Relaxed point defects in Ag2HgGeTeS3 (Cm)

Each is one defect in a periodic cell, named by the atoms that it adds and removes. Nearby atoms may have rearranged, and its site needn't be the most stable one. Unless it was free, the lattice is the bulk crystal's, which may come from another functional.

One S vacancy (Ag12Ge6Hg6S17Te6, charge -2), loosely relaxed in r2SCAN+rVV10:
47
Lattice="8.1907 -3.9781 -5.8568 -8.4065 3.9781 -5.9677 8.2986 7.9562 0.0555" pbc="T T T"
Hg 1.668 1.026 -10.449
S 6.09 6.169 -10.336
Ge 1.623 3.766 -9.208
Ge 5.982 7.953 -8.936
Hg 5.8 4.057 -8.76
Hg -2.297 3.981 -8.748
S 3.939 -0.025 -7.929
Te -0.135 0.003 -7.665
S 8.186 3.918 -7.656
S 4.096 7.955 -7.742
S -0.048 4.181 -7.625
Te -4.696 3.74 -7.418
Te 7.804 -0.018 -7.256
Te 3.521 3.964 -7.285
Te -0.467 8.15 -7.308
Te 11.975 3.937 -7.171
Ag 7.83 -2.58 -6.194
Ag 0.101 2.215 -6.066
Ag -3.989 5.981 -6.075
Ag 4.29 1.554 -6.016
Ag 4.271 -1.493 -5.931
Ag 8.256 5.777 -5.897
Ag 4.105 6.312 -5.861
Ag -0.021 5.876 -5.782
Ag 12.484 1.589 -5.732
Ag 8.349 2.331 -5.729
Ag 4.199 9.341 -5.628
Ag 0.175 10.538 -5.624
S 2.105 1.812 -4.553
S -2.008 2.217 -4.557
S 10.358 6.174 -4.554
S 6.128 5.706 -4.481
S 6.157 -2.165 -4.401
S 10.353 1.836 -4.375
S 6.161 2.141 -4.393
S -2.179 5.812 -4.424
S 2.021 6.09 -4.401
S 2.097 9.699 -4.303
Ge 1.856 -0.003 -3.266
Ge -2.347 3.959 -3.145
Ge 6.013 3.951 -3.072
Ge 1.844 7.906 -3.061
Hg 5.846 7.981 -3.122
Hg 1.846 3.892 -3.01
Hg 10.117 3.997 -3.043
S 8.281 7.698 -2.047
S 4.19 3.895 -1.749

One S vacancy (Ag12Ge6Hg6S17Te6, charge -1, atomic moments summing to 0.7 μB), loosely relaxed in r2SCAN+rVV10:
47
Lattice="8.1907 -3.9781 -5.8568 -8.4065 3.9781 -5.9677 8.2986 7.9562 0.0555" pbc="T T T"
S 6.125 6.173 -10.374
Hg 1.516 1.236 -10.298
Ge 1.676 3.833 -9.105
Ge 5.999 7.942 -8.957
Hg -2.392 3.988 -8.751
Hg 5.841 4.082 -8.809
S 3.939 -0.028 -7.93
Te -0.109 -0.009 -7.687
S -0.071 4.181 -7.669
S 4.125 7.938 -7.745
S 8.184 3.903 -7.648
Te -4.76 3.743 -7.353
Te 7.824 -0.004 -7.278
Te 3.584 3.909 -7.274
Te -0.431 8.105 -7.301
Te 11.955 3.949 -7.197
Ag 7.776 -2.559 -6.225
Ag 0.113 2.217 -6.106
Ag 4.303 1.486 -5.963
Ag -4.052 5.992 -6.042
Ag 4.273 -1.501 -5.943
Ag 8.29 5.758 -5.903
Ag 4.108 6.282 -5.87
Ag 12.502 1.62 -5.762
Ag -0.034 5.83 -5.76
Ag 8.347 2.307 -5.703
Ag 0.248 10.57 -5.709
Ag 4.222 9.323 -5.629
S -1.99 2.221 -4.572
S 2.096 1.785 -4.548
S 6.146 5.703 -4.493
S 10.37 6.16 -4.532
S 6.143 -2.155 -4.39
S 10.376 1.775 -4.374
S 6.171 2.142 -4.377
S -2.2 5.804 -4.438
S 2.026 6.099 -4.402
S 2.107 9.718 -4.324
Ge 1.833 -0.017 -3.244
Hg 5.793 7.987 -3.178
Ge -2.345 3.956 -3.146
Ge 6.021 3.958 -3.064
Ge 1.825 7.924 -3.079
Hg 1.87 3.883 -3.022
Hg 10.152 3.995 -3.02
S 8.236 7.696 -2.042
S 4.201 3.896 -1.749

One Te vacancy (Ag12Ge6Hg6S18Te5, charge +2), loosely relaxed in r2SCAN+rVV10:
47
Lattice="8.1907 -3.9781 -5.8568 -8.4065 3.9781 -5.9677 8.2986 7.9562 0.0555" pbc="T T T"
S 1.902 2.207 -10.513
S 6.05 6.125 -10.372
Hg 2.381 0.016 -9.46
Ge 5.433 7.957 -9.403
Ge 1.663 3.926 -9.05
Hg 5.759 3.734 -8.814
S -0.185 3.643 -7.808
S 8.111 4.334 -7.767
S 4.047 7.912 -7.756
S 4.2 -0.036 -7.724
Te 7.923 0.061 -7.309
Te -4.702 4.011 -7.335
Te 3.544 3.982 -7.276
Te -0.525 7.914 -7.311
Te 11.845 3.902 -7.234
Ag 8.4 2.513 -6.055
Ag 0.009 5.451 -6.092
Ag -0.03 10.338 -5.973
Ag 8.285 -2.376 -5.942
Ag 4.284 -1.735 -5.872
Ag 4.329 1.663 -5.869
Ag -4.033 6.393 -5.944
Ag 4.206 9.619 -5.904
Ag 4.08 6.297 -5.772
Ag 12.403 1.498 -5.747
Ag 0.085 2.377 -5.717
Ag 8.399 5.568 -5.658
S 2.126 1.722 -4.561
S 1.992 9.754 -4.593
S -2.107 2.127 -4.53
S 6.308 2.255 -4.521
S -2.068 5.735 -4.546
S 6.177 5.828 -4.528
S 1.88 6.234 -4.525
S 6.27 -2.134 -4.367
S 10.239 1.763 -4.419
S 10.427 6.159 -4.437
Ge -2.178 3.94 -3.185
Hg 1.877 3.949 -3.174
Ge 6.036 4.04 -3.158
Ge 1.768 8.016 -3.153
Ge 1.827 -0.007 -3.15
Hg 10.023 3.988 -3.035
Hg 5.826 7.937 -3.005
Hg 5.893 0.319 -2.932
S 4.183 4.001 -1.934
S 8.246 7.947 -1.91

One Te vacancy (Ag12Ge6Hg6S18Te5, charge -2), loosely relaxed in r2SCAN+rVV10:
47
Lattice="8.1907 -3.9781 -5.8568 -8.4065 3.9781 -5.9677 8.2986 7.9562 0.0555" pbc="T T T"
S 5.975 6.199 -10.495
S 1.943 2.053 -10.313
Ge 1.685 3.879 -9.128
Hg 5.734 4.077 -9.113
Ge 6.21 7.977 -8.91
Hg 1.888 7.855 -8.811
S 4.002 0.006 -8.091
S -0.172 3.787 -7.859
S 8.142 4.136 -7.792
S 4.163 8.001 -7.763
Hg 0.82 -0.017 -7.553
Te 7.867 -0.083 -7.367
Te -4.594 4.041 -7.385
Te 3.596 3.962 -7.352
Te -0.479 8.024 -7.424
Te 11.91 3.942 -7.333
Ag 4.159 -1.504 -6.138
Ag 4.271 1.491 -6.092
Ag 0.032 5.57 -6.117
Ag 8.341 2.359 -6.033
Ag 12.394 1.549 -5.893
Ag 0.194 2.307 -5.898
Ag 4.214 6.335 -5.923
Ag 8.509 5.621 -5.837
Ag -4.154 6.416 -5.841
Ag 4.089 9.596 -5.824
Ag 0.065 10.37 -5.785
Ag 8.375 -2.428 -5.727
S 6.066 -2.24 -4.655
S -2.038 2.168 -4.647
S 6.207 2.18 -4.577
S -2.023 5.779 -4.588
S 6.252 5.807 -4.572
S 1.981 6.232 -4.598
S 2.175 1.776 -4.503
S 10.25 1.754 -4.462
S 10.451 6.15 -4.388
S 2.033 9.904 -4.372
Hg 5.851 -0.148 -3.26
Ge -2.257 3.973 -3.252
Ge 6.048 3.977 -3.237
Hg 1.842 4.071 -3.159
Ge 1.799 8.049 -3.231
Ge 1.885 0 -3.141
Hg 5.966 8.01 -3.052
S 4.204 3.932 -1.98
S 0.033 -0.003 -1.894

One Te vacancy (Ag12Ge6Hg6S18Te5, charge -1, atomic moments summing to 0.7 μB), loosely relaxed in r2SCAN+rVV10:
47
Lattice="8.1907 -3.9781 -5.8568 -8.4065 3.9781 -5.9677 8.2986 7.9562 0.0555" pbc="T T T"
S 6.016 6.153 -10.469
S 1.943 2.063 -10.299
Ge 1.71 3.894 -9.119
Ge 6.067 7.954 -9.053
Hg 5.757 3.997 -9.021
S 3.993 0.009 -8.035
Hg 0.31 -0.012 -7.761
S -0.153 3.822 -7.847
S 8.172 4.119 -7.79
S 4.211 8.006 -7.745
Te 7.851 -0.06 -7.357
Te -4.625 4.024 -7.379
Te -0.434 8.018 -7.411
Te 11.925 3.941 -7.309
Te 3.597 3.971 -7.324
Ag 4.192 -1.509 -6.088
Ag 0.032 5.591 -6.089
Ag 4.321 1.483 -6.049
Ag 8.383 2.359 -6.02
Ag 12.408 1.547 -5.903
Ag 0.177 2.306 -5.918
Ag 8.495 5.622 -5.859
Ag 4.206 6.335 -5.9
Ag 8.41 -2.411 -5.773
Ag -4.152 6.387 -5.842
Ag 4.104 9.621 -5.81
Ag 0.091 10.365 -5.803
S 6.133 -2.215 -4.605
S 2.15 1.751 -4.557
S -2.038 2.173 -4.635
S 6.252 2.18 -4.563
S -2.037 5.783 -4.582
S 6.263 5.803 -4.569
S 2 6.214 -4.575
S 10.306 1.768 -4.461
S 10.437 6.172 -4.45
S 2.04 9.905 -4.362
Hg 5.888 -0.065 -3.168
Ge 1.876 0.003 -3.156
Ge -2.281 3.974 -3.242
Hg 1.865 4.027 -3.153
Ge 6.083 3.982 -3.224
Ge 1.83 8.04 -3.231
Hg 5.967 7.996 -3.065
Hg 10.294 3.921 -2.957
S 4.242 3.914 -1.962
S 0.031 -0.007 -1.907

One Ge vacancy (Ag12Ge5Hg6S18Te6, charge -4), loosely relaxed in r2SCAN+rVV10:
47
Lattice="8.1907 -3.9781 -5.8568 -8.4065 3.9781 -5.9677 8.2986 7.9562 0.0555" pbc="T T T"
S 1.959 2.163 -10.362
S 6.095 6.126 -10.394
Ge 5.893 7.97 -9.154
Hg 5.83 3.701 -9.073
Ge 1.775 3.962 -9.066
Hg 1.945 -0.106 -8.547
S 4.016 7.945 -7.936
S 4.23 0.05 -7.799
S -0.049 3.989 -7.76
Te 7.303 -0.048 -7.71
S 8.232 3.892 -7.705
Te -4.635 3.932 -7.398
Te -0.492 7.823 -7.391
Te 7.744 8.091 -7.357
Te 3.683 4.048 -7.316
Te 11.988 3.977 -7.267
Ag 8.401 1.82 -6.061
Ag 8.493 -1.795 -6.007
Ag 8.272 5.707 -6.009
Ag 0.046 10.184 -5.983
Ag 4.166 -1.505 -5.906
Ag 4.098 1.547 -5.868
Ag 12.521 1.608 -5.86
Ag -4.063 6.339 -5.942
Ag 4.219 6.449 -5.887
Ag 4.165 9.453 -5.908
Ag -0.013 2.442 -5.692
Ag 0.048 5.535 -5.691
S 6.214 -2.177 -4.59
S -2.238 2.222 -4.63
S 6.202 2.169 -4.565
S -2.158 5.697 -4.592
S 10.338 1.766 -4.484
S 6.212 5.789 -4.463
S 10.262 6.209 -4.503
S 2.005 9.751 -4.471
S 2.034 1.837 -4.407
S 2.113 6.156 -4.448
Ge 6.026 3.953 -3.212
Ge 1.816 0.021 -3.144
Hg 10.044 4.024 -3.122
Ge 1.855 7.951 -3.147
Hg 6.007 8.226 -3.136
Hg 6.011 -0.016 -3.047
Hg 1.702 4.032 -2.552
S 4.194 3.957 -1.924
S 0.04 0.054 -1.796

One Ge vacancy (Ag12Ge5Hg6S18Te6, charge -3, atomic moments summing to 0.7 μB), loosely relaxed in r2SCAN+rVV10:
47
Lattice="8.1907 -3.9781 -5.8568 -8.4065 3.9781 -5.9677 8.2986 7.9562 0.0555" pbc="T T T"
S 1.946 2.187 -10.367
S 6.111 6.16 -10.418
Hg 5.882 3.813 -9.124
Ge 5.93 7.987 -9.14
Ge 1.782 3.978 -9.045
Hg 1.985 -0.088 -8.645
Te 7.286 -0.057 -7.858
S 4.052 7.922 -7.923
S 4.277 -0.002 -7.805
S 8.238 3.818 -7.658
S -0.042 3.988 -7.745
Te -4.627 3.912 -7.376
Te -0.468 7.872 -7.383
Te 7.812 8.056 -7.367
Te 3.726 4.018 -7.334
Te 11.999 4.003 -7.271
Ag 8.39 1.675 -6.085
Ag 8.435 -1.727 -5.987
Ag 8.255 5.665 -6.006
Ag 0.055 10.269 -6.028
Ag 4.099 -1.504 -5.883
Ag 4.022 1.505 -5.917
Ag -4.047 6.277 -5.867
Ag 4.205 6.421 -5.883
Ag 4.149 9.419 -5.893
Ag 12.495 1.65 -5.845
Ag -0.045 2.395 -5.729
Ag 0.017 5.557 -5.726
S 6.193 -2.147 -4.568
S -2.251 2.223 -4.631
S 6.176 2.164 -4.565
S 10.309 1.771 -4.482
S -2.114 5.689 -4.487
S 6.206 5.769 -4.453
S 10.228 6.236 -4.46
S 1.978 9.723 -4.47
S 2.034 1.868 -4.412
S 2.101 6.146 -4.443
Ge 6.03 3.934 -3.19
Hg 5.974 8.173 -3.205
Ge 1.824 0.069 -3.122
Hg 10.08 4.024 -3.106
Ge 1.844 7.933 -3.127
Hg 6.014 0.022 -3.021
Hg 1.752 4.054 -2.598
S 0.029 0.17 -1.787
S 4.226 3.928 -1.849

One interstitial S atom (Ag12Ge6Hg6S19Te6, charge -2), loosely relaxed in r2SCAN+rVV10:
49
Lattice="8.1907 -3.9781 -5.8568 -8.4065 3.9781 -5.9677 8.2986 7.9562 0.0555" pbc="T T T"
S 6.098 6.363 -10.505
S 1.849 2.174 -10.438
Ge 5.895 8.115 -9.174
Ge 1.677 3.949 -9.088
Hg 1.674 -0.15 -9.022
Hg 5.925 3.91 -9.038
S 4.025 8.086 -7.953
S 4.051 -0.014 -7.919
S -0.06 4.109 -7.699
Te 7.693 0.187 -7.53
Te 3.719 4.01 -7.45
S 8.136 4.304 -7.358
Te -0.587 7.798 -7.39
Te 7.758 7.993 -7.374
Te 11.626 4.043 -7.119
Te -4.784 4.109 -7.138
Ag 8.339 -2.121 -6.093
Ag 4.414 6.479 -6.128
Ag 4.399 -1.606 -6.001
Ag 4.128 1.61 -5.975
Ag 12.547 1.7 -5.95
Ag 0.132 10.183 -6.004
Ag -0.009 2.322 -5.913
Ag 1.12 5.322 -5.909
Ag 4.249 9.532 -5.897
Ag 8.327 2.411 -5.798
Ag 8.427 5.837 -5.476
Ag -3.999 6.831 -5.402
S -2.45 4.914 -5.276
S 2.018 1.744 -4.514
S 10.337 1.729 -4.495
S 6.107 2.159 -4.515
S 2.035 9.646 -4.519
S 6.304 -1.918 -4.439
S -2.079 1.725 -4.423
S 6.156 5.819 -4.435
S 10.537 6.236 -4.391
S -0.361 6.899 -4.339
S 2.684 6.123 -4.216
Ge -2.382 3.726 -3.458
Ge 1.378 7.84 -3.25
Ge 5.954 3.974 -3.169
Ge 1.858 0.003 -3.06
Hg 1.829 3.922 -3.088
Hg 9.969 4.007 -3.105
Hg 5.764 0.131 -2.885
Hg 5.709 7.757 -2.651
S 4.175 3.842 -1.809
S 8.262 7.92 -1.819

One interstitial Ag atom (Ag13Ge6Hg6S18Te6, charge +1), loosely relaxed in r2SCAN+rVV10:
49
Lattice="8.1907 -3.9781 -5.8568 -8.4065 3.9781 -5.9677 8.2986 7.9562 0.0555" pbc="T T T"
S 6.182 6.411 -10.588
S 1.937 2.17 -10.403
Ge 1.61 3.935 -9.062
Hg 5.301 4.739 -9.072
Ge 5.904 8.116 -9.085
Hg 1.599 -0.052 -9.027
Ag 6.618 2.438 -8.083
S 4.012 -0.115 -7.874
S 4.035 7.856 -7.902
S -0.176 3.906 -7.757
S 8.244 4.255 -7.739
Te 7.751 -0.129 -7.339
Te 3.516 3.886 -7.266
Te -4.697 3.974 -7.272
Te -0.564 7.948 -7.292
Te 7.75 7.921 -7.292
Te 11.94 3.904 -7.216
Ag 4.506 1.508 -6.045
Ag 4.256 9.454 -6.021
Ag 0.305 10.339 -6.022
Ag 4.277 -1.655 -5.937
Ag 0.234 2.264 -5.886
Ag 8.468 2.462 -5.903
Ag 0.028 5.558 -5.893
Ag 4.183 6.345 -5.877
Ag -4.065 6.413 -5.873
Ag 8.399 -2.485 -5.83
Ag 12.502 1.499 -5.815
Ag 8.424 5.636 -5.638
S -2.046 1.971 -4.648
S 6.247 -2.032 -4.479
S 2.24 1.762 -4.538
S 6.301 2.156 -4.457
S -2.141 5.577 -4.545
S 6.171 5.701 -4.509
S 2.017 6.165 -4.502
S 2.164 9.71 -4.518
S 10.348 1.753 -4.425
S 10.466 6.175 -4.413
Ge -2.36 3.722 -3.304
Ge 1.902 0.017 -3.145
Hg 1.746 3.929 -3.145
Ge 5.978 3.944 -3.122
Hg 5.878 7.86 -3.058
Ge 1.877 7.954 -3.141
Hg 9.996 4.008 -3.01
Hg 5.868 0.073 -2.941
S 0.007 0.015 -1.973
S 4.12 3.918 -1.906

One interstitial Hg atom (Ag12Ge6Hg7S18Te6, charge +2), loosely relaxed in r2SCAN+rVV10:
49
Lattice="8.1907 -3.9781 -5.8568 -8.4065 3.9781 -5.9677 8.2986 7.9562 0.0555" pbc="T T T"
S 1.897 2.163 -10.408
S 6.039 6.077 -10.381
Ge 1.677 3.941 -9.035
Ge 5.765 7.838 -9.037
Hg 5.689 3.931 -8.904
Hg 1.558 0.198 -8.813
S 3.933 -0.128 -7.769
S -0.18 4.036 -7.804
S 3.878 7.747 -7.81
S 8.091 3.987 -7.73
Te -4.649 4.061 -7.382
Te -0.637 7.886 -7.272
Te 7.651 -0.044 -7.205
Ag -2.085 2.322 -7.239
Te 3.529 3.874 -7.244
Te 11.855 3.921 -7.157
Te 7.641 7.795 -7.206
Ag 8.358 -2.428 -5.867
Ag 4.21 1.482 -5.906
Ag 12.507 1.497 -5.86
Ag 8.458 2.351 -5.902
Hg 3.792 9.504 -5.925
Ag 0.025 10.26 -5.883
Ag 4.228 -1.647 -5.803
Ag 0.257 2.457 -5.769
Ag 0.05 5.528 -5.825
Ag 4.184 6.232 -5.803
Ag -4.068 6.423 -5.799
Ag 8.358 5.426 -5.715
S 6.201 2.273 -4.574
S -2.159 2.122 -4.476
S -2.113 5.714 -4.47
S 6.197 -2.282 -4.448
S 2.119 1.714 -4.401
S 10.356 1.72 -4.442
S 6.172 5.745 -4.421
S 2.021 6.119 -4.446
S 10.353 6.077 -4.398
S 1.903 9.746 -4.323
Hg 5.736 0.13 -3.405
Ge 1.756 -0.108 -3.127
Ge -2.404 3.936 -3.139
Hg 9.83 3.862 -3.066
Ge 5.894 3.96 -3.078
Ge 1.775 7.856 -3.054
Hg 1.625 3.937 -3.005
Hg 5.829 7.869 -2.945
S 4.034 3.864 -1.874
S 8.236 7.883 -1.815

One interstitial Ge atom (Ag12Ge7Hg6S18Te6, charge +4), loosely relaxed in r2SCAN+rVV10:
49
Lattice="8.1907 -3.9781 -5.8568 -8.4065 3.9781 -5.9677 8.2986 7.9562 0.0555" pbc="T T T"
S 1.919 2.177 -10.453
S 5.974 6.175 -10.43
Ge 1.677 3.968 -9.107
Ge 5.876 7.953 -9.059
Ge 5.865 0.322 -9.032
Hg 1.601 0.157 -8.896
Ge 9.971 4.125 -8.95
Hg 5.605 4.194 -8.835
S -0.182 4.356 -7.949
S 4.067 0.118 -7.79
S 8.089 3.894 -7.77
S 4.04 8.03 -7.826
Te 7.944 -0.081 -7.359
Te -0.402 8.186 -7.437
Te -4.689 4.019 -7.266
Te 3.438 4.04 -7.207
Te 11.872 4.141 -7.17
Te 7.733 7.901 -7.229
Ag -0.62 2.527 -6.449
Ag 12.542 1.616 -6.114
Ag 4.59 1.816 -6.095
Ag 0.121 5.824 -5.959
Ag 4.288 6.439 -5.968
Ag 4.418 -1.395 -5.884
Ag 8.592 5.53 -5.948
Ag 4.219 9.554 -5.864
Ag 8.424 -2.772 -5.761
Ag 8.46 2.483 -5.775
Ag -4.065 6.417 -5.757
Ag 0.056 10.199 -5.519
S 6.264 5.57 -4.678
S 10.473 1.687 -4.57
S 2.097 6.41 -4.571
S 6.299 -2.204 -4.496
S 6.325 1.999 -4.473
S -1.997 5.996 -4.527
S 10.538 5.995 -4.516
S 1.621 1.61 -4.381
S -2.064 2.311 -4.379
S 2.172 9.896 -4.382
Ge 6.116 3.829 -3.225
Ge 1.957 -0.319 -3.148
Ge -0.208 1.823 -3.133
Hg 10.141 3.708 -3.078
Hg 5.355 7.134 -3.076
Hg 5.846 -0.201 -2.966
Hg 2.124 4.583 -2.904
S 8.174 7.773 -1.988
S 4.267 3.75 -1.937

One interstitial Ge atom (Ag12Ge7Hg6S18Te6, charge +2), loosely relaxed in r2SCAN+rVV10:
49
Lattice="8.1907 -3.9781 -5.8568 -8.4065 3.9781 -5.9677 8.2986 7.9562 0.0555" pbc="T T T"
S 6.092 6.362 -10.555
S 1.872 2.208 -10.43
Ge 1.478 3.944 -9.055
Hg 4.942 4.862 -9.053
Ge 5.888 8.107 -9.107
Hg 1.643 -0.04 -9.041
S 4.066 0.012 -7.873
S 8.184 4.039 -7.888
Ge 6.411 2.371 -7.84
S -0.32 3.973 -7.771
S 4.052 7.915 -7.847
Te 7.824 -0.053 -7.366
Te -4.783 4.115 -7.253
Te -0.56 7.93 -7.281
Te 7.771 7.893 -7.337
Te 3.326 3.742 -7.248
Te 11.923 3.934 -7.236
Ag 4.302 6.147 -6.089
Ag 4.203 9.643 -6.083
Ag 4.142 -1.588 -5.976
Ag 12.415 1.486 -5.954
Ag 0.128 2.288 -5.983
Ag 0.195 10.302 -5.976
Ag 0.111 5.56 -5.869
Ag 8.326 -2.451 -5.806
Ag 8.57 2.604 -5.788
Ag 8.386 5.539 -5.828
Ag 4.314 1.345 -5.668
Ag -3.973 6.511 -5.555
S -2.09 1.951 -4.674
S 2.153 6.156 -4.576
S 6.156 -2.04 -4.511
S 2.065 1.784 -4.518
S 6.35 2.136 -4.477
S 6.19 5.681 -4.524
S 2.129 9.725 -4.541
S -1.979 5.622 -4.357
S 10.354 6.2 -4.42
S 10.394 1.774 -4.35
Ge -2.319 3.635 -3.28
Ge 1.928 7.925 -3.219
Ge 1.795 0.026 -3.118
Ge 6.012 3.921 -3.136
Hg 1.88 4.026 -3.138
Hg 5.869 7.798 -3.072
Hg 5.739 0.007 -2.969
Hg 10.028 4.078 -2.95
S -0.078 0.031 -1.914
S 4.178 3.763 -1.878

One interstitial Ge atom (Ag12Ge7Hg6S18Te6, charge +3, atomic moments summing to 0.7 μB), relaxed in r2SCAN+rVV10:
49
Lattice="8.1907 -3.9781 -5.8568 -8.4065 3.9781 -5.9677 8.2986 7.9562 0.0555" pbc="T T T"
S 1.924 2.151 -10.444
S 6.063 6.168 -10.41
Ge 1.699 3.958 -9.126
Ge 5.828 0.249 -8.992
Ge 5.92 7.929 -9.031
Hg 1.642 0.116 -8.88
Hg 5.673 4.127 -8.874
S -0.162 4.337 -7.97
S 8.114 3.948 -7.764
S 4.066 7.97 -7.819
S 4.03 0.106 -7.728
Te -0.422 8.066 -7.378
Te 7.906 -0.003 -7.294
Te -4.612 4.007 -7.306
Te 3.495 4.048 -7.271
Te 11.875 4.17 -7.215
Te 7.775 7.955 -7.205
Ag -0.769 2.597 -6.408
Ag 12.572 1.711 -6.011
Ag 8.445 -2.622 -5.928
Ag 8.625 5.562 -5.926
Ag 0.098 5.692 -5.885
Ag 4.328 6.412 -5.916
Ag 4.158 9.532 -5.887
Ag 4.463 -1.417 -5.838
Ag 4.123 1.765 -5.846
Ag 8.376 2.476 -5.765
Ag -4.077 6.411 -5.797
Ag 0.067 10.333 -5.769
S 10.424 1.691 -4.592
S 6.316 5.574 -4.632
S 2.103 6.374 -4.566
S 6.357 -2.238 -4.483
S 1.846 1.543 -4.488
S 6.189 2.063 -4.538
S -2.037 5.933 -4.508
S 10.582 5.927 -4.472
S -2.187 2.28 -4.384
S 2.092 9.889 -4.442
Ge 2.032 -0.305 -3.176
Ge -0.111 1.878 -3.234
Ge 6.095 3.828 -3.183
Hg 5.881 -0.145 -3.076
Hg 5.443 7.185 -3.06
Ge 1.774 8.102 -3.134
Hg 10.127 3.692 -3.042
Hg 2.045 4.59 -2.813
S 8.274 7.757 -2.039
S 4.264 3.868 -1.882

One interstitial Ge atom (Ag12Ge7Hg6S18Te6, charge +1, atomic moments summing to 0.7 μB), loosely relaxed in r2SCAN+rVV10:
49
Lattice="8.1907 -3.9781 -5.8568 -8.4065 3.9781 -5.9677 8.2986 7.9562 0.0555" pbc="T T T"
S 5.945 6.584 -10.742
S 1.906 2.214 -10.356
Hg 5.04 4.579 -9.395
Ge 5.867 8.138 -9.153
Hg 1.639 -0.047 -9.045
Ge 1.518 3.952 -8.972
Ge 6.317 2.481 -8.106
S 4.072 -0.07 -7.892
S 8.206 4.04 -7.902
S 4.06 7.952 -7.85
S -0.311 3.955 -7.732
Te 7.858 0.008 -7.377
Te 7.742 7.848 -7.37
Te -0.579 7.907 -7.256
Te 11.926 3.956 -7.16
Te -4.751 4.116 -7.229
Te 3.294 3.937 -7.12
Ag 4.419 6.281 -6.052
Ag 12.139 1.434 -6.008
Ag 0.09 2.213 -5.974
Ag 4.247 9.636 -6.031
Ag 4.173 -1.558 -5.888
Ag 4.281 1.52 -5.929
Ag 0.22 5.542 -5.861
Ag 8.352 -2.331 -5.794
Ag 8.508 2.562 -5.827
Ag 8.405 5.529 -5.825
Ag 0.09 10.24 -5.813
Ag -3.973 6.512 -5.581
S -2.072 1.817 -4.581
S 6.193 -1.934 -4.465
S 2.072 1.714 -4.535
S 6.272 2.16 -4.52
S -1.962 5.434 -4.478
S 6.238 5.702 -4.469
S 2.22 6.19 -4.545
S 2.138 9.723 -4.544
S 10.351 6.169 -4.38
S 10.304 1.793 -4.304
Ge -2.271 3.547 -3.243
Hg 1.834 3.972 -3.248
Ge 1.966 7.947 -3.185
Ge 1.814 0.005 -3.087
Ge 6.002 3.909 -3.132
Hg 5.76 0.115 -2.955
Hg 10.038 4.068 -2.863
Hg 5.95 7.715 -2.872
S 4.141 3.725 -1.929
S -0.009 0.002 -1.806

S in place of one Ag atom (Ag11Ge6Hg6S19Te6, charge +1), loosely relaxed in r2SCAN+rVV10:
48
Lattice="8.1907 -3.9781 -5.8568 -8.4065 3.9781 -5.9677 8.2986 7.9562 0.0555" pbc="T T T"
S 1.819 2.33 -10.38
S 6.098 6.29 -10.415
Hg 1.59 0.193 -9.035
Ge 1.721 4.029 -8.951
Hg 5.719 4.175 -8.99
Ge 5.869 8.043 -8.987
S 4.026 -0.074 -7.773
S 8.08 3.685 -7.776
S -0.135 4.047 -7.724
S 4.031 7.985 -7.724
Te 7.931 -0.149 -7.334
Te -4.784 4.081 -7.284
Te -0.484 7.962 -7.319
Te 3.648 3.976 -7.228
Te 11.827 3.972 -7.226
Te 7.782 7.858 -7.243
Ag 0.138 2.285 -5.994
Ag 8.378 5.409 -5.987
Ag 0.052 10.35 -6.043
Ag 4.39 -1.658 -5.854
Ag 4.343 1.566 -5.922
Ag 12.548 1.6 -5.839
Ag 0.073 5.618 -5.818
Ag 4.339 6.368 -5.844
Ag 4.136 9.652 -5.844
Ag 8.402 2.381 -5.682
Ag -4.132 6.434 -5.677
S 2.121 1.808 -4.568
S -2.062 2.194 -4.572
S 10.385 6.114 -4.556
S 2.101 6.231 -4.538
S 1.954 9.799 -4.452
S 10.422 1.808 -4.377
S 6.227 2.132 -4.388
S 6.305 5.747 -4.442
S -2.066 5.757 -4.442
S 6.276 -2.087 -4.345
Ge 1.963 -0.039 -3.31
Hg 5.508 7.984 -3.33
Ge -2.364 3.937 -3.185
Hg 1.95 4.052 -3.167
Ge 6.013 3.96 -3.093
Ge 1.745 7.97 -3.139
Hg 10.113 3.994 -2.982
Hg 5.85 -0.07 -2.873
S 8.213 7.909 -2.158
S 4.186 3.911 -1.82
S 0.195 1.395 -0.837

S in place of one Ge atom (Ag12Ge5Hg6S19Te6, charge +2), loosely relaxed in r2SCAN+rVV10:
48
Lattice="8.1907 -3.9781 -5.8568 -8.4065 3.9781 -5.9677 8.2986 7.9562 0.0555" pbc="T T T"
S 2.042 2.179 -10.443
S 6.039 6.222 -10.359
Hg 1.414 0.061 -9.143
Hg 5.821 3.826 -9.132
Ge 1.785 3.946 -9.054
Ge 5.845 7.981 -8.995
S 4.104 -0.367 -7.832
S 8.179 3.945 -7.751
S -0.061 3.991 -7.818
S 3.992 8.018 -7.743
Te 7.688 0.111 -7.293
Te -4.653 3.987 -7.319
Te 3.761 3.958 -7.341
Te -0.607 8.038 -7.317
Te 11.934 4.021 -7.221
Te 7.737 7.973 -7.198
Ag 4.145 1.458 -6.129
Ag 0.311 5.703 -6.069
Ag -3.932 6.391 -6.093
Ag 8.429 -2.199 -5.899
Ag 12.507 1.62 -5.884
Ag 0.062 2.409 -5.862
Ag 8.398 5.558 -5.893
Ag 4.285 6.393 -5.891
Ag -0.016 10.446 -5.869
Ag 8.384 2.437 -5.756
Ag 4.192 9.543 -5.762
Ag 4.23 -1.655 -5.657
S -1.884 6.011 -4.91
S 2.091 1.757 -4.533
S 6.11 2.155 -4.534
S 6.247 5.712 -4.484
S 2.145 6.182 -4.479
S 1.997 9.762 -4.499
S 6.303 -2.157 -4.406
S 10.369 1.765 -4.446
S -2.101 2.239 -4.432
S 10.321 6.144 -4.396
Hg 1.638 3.934 -3.17
Ge 5.889 3.921 -3.166
Ge 1.858 -0.001 -3.13
S -2.43 3.855 -3.132
Ge 1.821 7.964 -3.139
Hg 5.927 0.035 -3.016
Hg 10.036 3.909 -2.961
Hg 5.932 7.816 -2.999
S 0.005 0.067 -1.882
S 4.024 4.018 -1.934
